Relaxed structures: SrInP

Films of SrInP with (100) faces were cut to different thicknesses. Each has the bulk's composition, and bare surfaces. Indices refer to the conventional cell of the ordered crystal (Pnma). The in-plane lattice was held at the bulk's, and all atoms relaxed.

SrInP (Pnma), relaxed in PBEsol (VASP):
{"group": "Pnma", "cell": {"a": 7.394, "b": 4.707, "c": 9.271}, "sites": [["In", "4c", 0.0118, 0.75, 0.5819], ["P", "4c", 0.149, 0.25, 0.1726], ["Sr", "4c", 0.1338, 0.25, 0.8409]]}

SrInP (Pnma), relaxed in LDA (SIESTA):
{"group": "Pnma", "cell": {"a": 7.35, "b": 4.64, "c": 9.241}, "sites": [["In", "4c", 0.0127, 0.75, 0.5816], ["P", "4c", 0.1469, 0.25, 0.1715], ["Sr", "4c", 0.1361, 0.25, 0.8409]]}

The (100) surface of SrInP (Pnma), 3.7 Å film, relaxed in r2SCAN (VASP):
6
Lattice="4.7981 0 0 0 9.2744 0 0 0 15.2028" pbc="T T F"
Sr 3.599 1.404 6.769
P 3.599 7.69 6.807
In 3.599 5.264 6.932
In 1.2 4.01 8.271
P 1.2 1.585 8.396
Sr 1.2 7.871 8.434

The (100) surface of SrInP (Pnma), 3.7 Å film, relaxed in PBEsol (VASP):
6
Lattice="4.7075 0 0 0 9.2709 0 0 0 15.2028" pbc="T T F"
Sr 3.531 1.384 6.742
P 3.531 7.705 6.818
In 3.531 5.275 6.967
In 1.177 3.996 8.236
P 1.177 1.566 8.385
Sr 1.177 7.887 8.461

The (100) surface of SrInP (Pnma), 3.7 Å film, relaxed in LDA (SIESTA):
6
Lattice="4.6391 0 0 0 9.2421 0 0 0 15.2028" pbc="T T F"
Sr 3.479 1.38 6.742
P 3.479 7.692 6.799
In 3.479 5.253 6.976
In 1.16 3.989 8.227
P 1.16 1.55 8.404
Sr 1.16 7.863 8.461

The (100) surface of SrInP (Pnma), 7.4 Å film, relaxed in r2SCAN (VASP):
12
Lattice="4.7981 0 0 0 9.2744 0 0 0 18.8995" pbc="T T F"
P 3.599 7.729 6.559
Sr 3.599 1.274 6.733
In 3.599 5.469 7.426
In 1.2 3.905 7.472
Sr 1.2 7.813 8.49
P 1.2 1.634 8.576
P 3.599 6.271 10.324
Sr 3.599 3.175 10.409
In 3.599 8.542 11.428
In 1.2 0.832 11.473
Sr 1.2 5.911 12.167
P 1.2 3.092 12.34

The (100) surface of SrInP (Pnma), 7.4 Å film, relaxed in PBEsol (VASP):
12
Lattice="4.7075 0 0 0 9.2709 0 0 0 18.8995" pbc="T T F"
P 3.531 7.735 6.589
Sr 3.531 1.262 6.766
In 1.177 3.883 7.479
In 3.531 5.489 7.496
Sr 1.177 7.825 8.533
P 1.177 1.619 8.614
P 3.531 6.254 10.285
Sr 3.531 3.189 10.366
In 1.177 0.853 11.404
In 3.531 8.518 11.42
Sr 1.177 5.898 12.133
P 1.177 3.1 12.31

The (100) surface of SrInP (Pnma), 7.4 Å film, relaxed in LDA (SIESTA):
12
Lattice="4.6391 0 0 0 9.2421 0 0 0 18.8995" pbc="T T F"
P 3.479 7.723 6.607
Sr 3.479 1.255 6.778
In 1.16 3.858 7.436
In 3.479 5.471 7.512
P 1.16 1.611 8.631
Sr 1.16 7.809 8.569
Sr 3.479 3.188 10.33
P 3.479 6.232 10.269
In 1.16 0.85 11.387
In 3.479 8.479 11.464
Sr 1.16 5.877 12.121
P 1.16 3.102 12.292

The (100) surface of SrInP (Pnma), 11.1 Å film, relaxed in r2SCAN (VASP):
18
Lattice="4.7981 0 0 0 9.2744 0 0 0 22.5962" pbc="T T F"
P 3.599 7.891 6.551
Sr 3.599 1.431 6.721
In 1.2 3.996 7.254
In 3.599 5.621 7.463
Sr 1.2 7.914 8.458
P 1.2 1.807 8.654
P 3.599 6.233 10.186
Sr 3.599 3.257 10.318
In 1.2 0.814 11.199
In 3.599 8.461 11.397
Sr 1.2 6.017 12.278
P 1.2 3.042 12.411
P 3.599 7.468 13.942
Sr 3.599 1.36 14.138
In 1.2 3.654 15.133
In 3.599 5.279 15.343
Sr 1.2 7.843 15.875
P 1.2 1.383 16.045

The (100) surface of SrInP (Pnma), 11.1 Å film, relaxed in PBEsol (VASP):
18
Lattice="4.7075 0 0 0 9.2709 0 0 0 22.5962" pbc="T T F"
P 3.531 7.89 6.619
Sr 3.531 1.417 6.771
In 1.177 3.971 7.261
In 3.531 5.623 7.531
Sr 1.177 7.914 8.538
P 1.177 1.795 8.686
P 3.531 6.219 10.21
Sr 3.531 3.268 10.307
In 1.177 0.822 11.198
In 3.531 8.449 11.398
Sr 1.177 6.003 12.289
P 1.177 3.052 12.386
P 3.531 7.476 13.911
Sr 3.531 1.357 14.058
In 1.177 3.648 15.065
In 3.531 5.3 15.335
Sr 1.177 7.853 15.825
P 1.177 1.38 15.977

The (100) surface of SrInP (Pnma), 11.1 Å film, relaxed in LDA (SIESTA):
18
Lattice="4.6391 0 0 0 9.2421 0 0 0 22.5962" pbc="T T F"
P 3.479 7.867 6.654
Sr 3.479 1.405 6.792
In 1.16 3.942 7.217
In 3.479 5.597 7.568
Sr 1.16 7.883 8.588
P 1.16 1.783 8.697
P 3.479 6.193 10.234
Sr 3.479 3.266 10.287
In 1.16 0.812 11.191
In 3.479 8.43 11.406
Sr 1.16 5.976 12.31
P 1.16 3.049 12.362
P 3.479 7.459 13.899
Sr 3.479 1.359 14.009
In 1.16 3.646 15.028
In 3.479 5.3 15.379
Sr 1.16 7.837 15.804
P 1.16 1.375 15.942

The (100) surface of SrInP (Pnma), 14.8 Å film, relaxed in r2SCAN (VASP):
24
Lattice="4.7981 0 0 0 9.2744 0 0 0 26.293" pbc="T T F"
P 3.599 7.795 6.525
Sr 3.599 1.34 6.68
In 1.2 3.874 7.096
In 3.599 5.537 7.453
Sr 1.2 7.835 8.436
P 1.2 1.724 8.62
P 3.599 6.171 10.172
Sr 3.599 3.202 10.25
In 1.2 0.738 11.129
In 3.599 8.421 11.356
Sr 1.2 6.035 12.248
P 1.2 2.974 12.383
P 3.599 7.611 13.91
Sr 3.599 1.398 14.045
In 1.2 3.784 14.937
In 3.599 5.375 15.164
Sr 1.2 7.84 16.043
P 1.2 1.534 16.121
P 3.599 6.362 17.673
Sr 3.599 3.198 17.857
In 1.2 0.899 18.84
In 3.599 8.511 19.197
Sr 1.2 5.977 19.613
P 1.2 3.158 19.768

The (100) surface of SrInP (Pnma), 14.8 Å film, relaxed in PBEsol (VASP):
24
Lattice="4.7075 0 0 0 9.2709 0 0 0 26.293" pbc="T T F"
P 3.531 7.811 6.623
Sr 3.531 1.336 6.759
In 1.177 3.872 7.174
In 3.531 5.545 7.535
Sr 1.177 7.839 8.535
P 1.177 1.72 8.673
P 3.531 6.153 10.215
Sr 3.531 3.205 10.277
In 1.177 0.74 11.16
In 3.531 8.409 11.375
Sr 1.177 6.019 12.277
P 1.177 2.977 12.385
P 3.531 7.612 13.908
Sr 3.531 1.383 14.016
In 1.177 3.773 14.918
In 3.531 5.376 15.133
Sr 1.177 7.84 16.016
P 1.177 1.518 16.078
P 3.531 6.355 17.62
Sr 3.531 3.203 17.758
In 1.177 0.91 18.758
In 3.531 8.508 19.119
Sr 1.177 5.972 19.534
P 1.177 3.176 19.67

The (100) surface of SrInP (Pnma), 14.8 Å film, relaxed in LDA (SIESTA):
24
Lattice="4.6391 0 0 0 9.2421 0 0 0 26.293" pbc="T T F"
P 3.479 7.792 6.669
Sr 3.479 1.325 6.795
In 1.16 3.853 7.161
In 3.479 5.521 7.579
Sr 1.16 7.81 8.594
P 1.16 1.71 8.696
P 3.479 6.131 10.249
Sr 3.479 3.205 10.274
In 1.16 0.733 11.169
In 3.479 8.391 11.395
Sr 1.16 6.003 12.307
P 1.16 2.978 12.373
P 3.479 7.6 13.92
Sr 3.479 1.382 13.986
In 1.16 3.77 14.898
In 3.479 5.354 15.124
P 1.16 1.51 16.044
Sr 1.16 7.826 16.019
P 3.479 6.331 17.597
Sr 3.479 3.189 17.699
In 1.16 0.9 18.714
In 3.479 8.474 19.132
Sr 1.16 5.946 19.498
P 1.16 3.171 19.624
